Relaxed structures: Fm-3m Co2MnSi(110) on R-3m PtCoO2(01-12)

3 cells of Co2MnSi(110) on 4 of PtCoO2(01-12), with [001] along [2-1-10]; the film is strained by +4.2% and +1.0% in the plane and −2.9% along its normal. The learned potential PET-MAD placed the film on the substrate, for up to three pairs of terminations. DFT then relaxed up to 6 Å on each side of the interface, with the rest of the substrate held and the rest of the film rigid, and the same atoms of each slab alone.

The strained slab of Fm-3m Co2MnSi(110) alone (36 Co, 18 Mn and 18 Si atoms), relaxed in r2SCAN+rVV10:
72
Lattice="5.6307 0 0 0 12.3164 0 0 0 23.04" pbc="T T F"
Co 2.246 1.119 6.633
Co 5.205 1.119 6.633
Mn 3.725 3.172 6.589
Co 2.246 5.224 6.633
Co 5.205 5.224 6.633
Mn 3.725 7.277 6.589
Co 2.246 9.33 6.633
Co 5.205 9.33 6.633
Mn 3.725 11.383 6.589
Si 0.91 3.172 6.741
Si 0.91 7.277 6.741
Si 0.91 11.383 6.741
Si 3.725 1.119 8.539
Si 3.725 5.224 8.539
Si 3.725 9.33 8.539
Mn 0.91 1.119 8.599
Co 2.321 3.172 8.595
Co 5.129 3.172 8.595
Mn 0.91 5.224 8.599
Co 2.321 7.277 8.595
Co 5.129 7.277 8.595
Mn 0.91 9.33 8.599
Co 2.321 11.383 8.595
Co 5.129 11.383 8.595
Co 2.342 1.119 10.53
Co 5.108 1.119 10.53
Si 0.91 3.172 10.529
Mn 3.725 3.172 10.537
Co 2.342 5.224 10.53
Co 5.108 5.224 10.53
Si 0.91 7.277 10.529
Mn 3.725 7.277 10.537
Co 2.342 9.33 10.53
Co 5.108 9.33 10.53
Si 0.91 11.383 10.529
Mn 3.725 11.383 10.537
Mn 0.91 1.119 12.477
Si 3.725 1.119 12.477
Co 2.317 3.172 12.477
Co 5.133 3.172 12.477
Mn 0.91 5.225 12.477
Si 3.725 5.225 12.477
Co 2.317 7.277 12.477
Co 5.133 7.277 12.477
Mn 0.91 9.33 12.477
Si 3.725 9.33 12.477
Co 2.317 11.383 12.477
Co 5.133 11.383 12.477
Co 2.317 1.119 14.391
Co 5.133 1.119 14.391
Si 0.91 3.172 14.391
Mn 3.725 3.172 14.391
Co 2.317 5.225 14.391
Co 5.133 5.225 14.391
Si 0.91 7.277 14.391
Mn 3.725 7.277 14.391
Co 2.317 9.33 14.391
Co 5.133 9.33 14.391
Si 0.91 11.383 14.391
Mn 3.725 11.383 14.391
Mn 0.91 1.119 16.305
Si 3.725 1.119 16.305
Co 2.317 3.172 16.305
Co 5.133 3.172 16.305
Mn 0.91 5.225 16.305
Si 3.725 5.225 16.305
Co 2.317 7.277 16.305
Co 5.133 7.277 16.305
Mn 0.91 9.33 16.305
Si 3.725 9.33 16.305
Co 2.317 11.383 16.305
Co 5.133 11.383 16.305
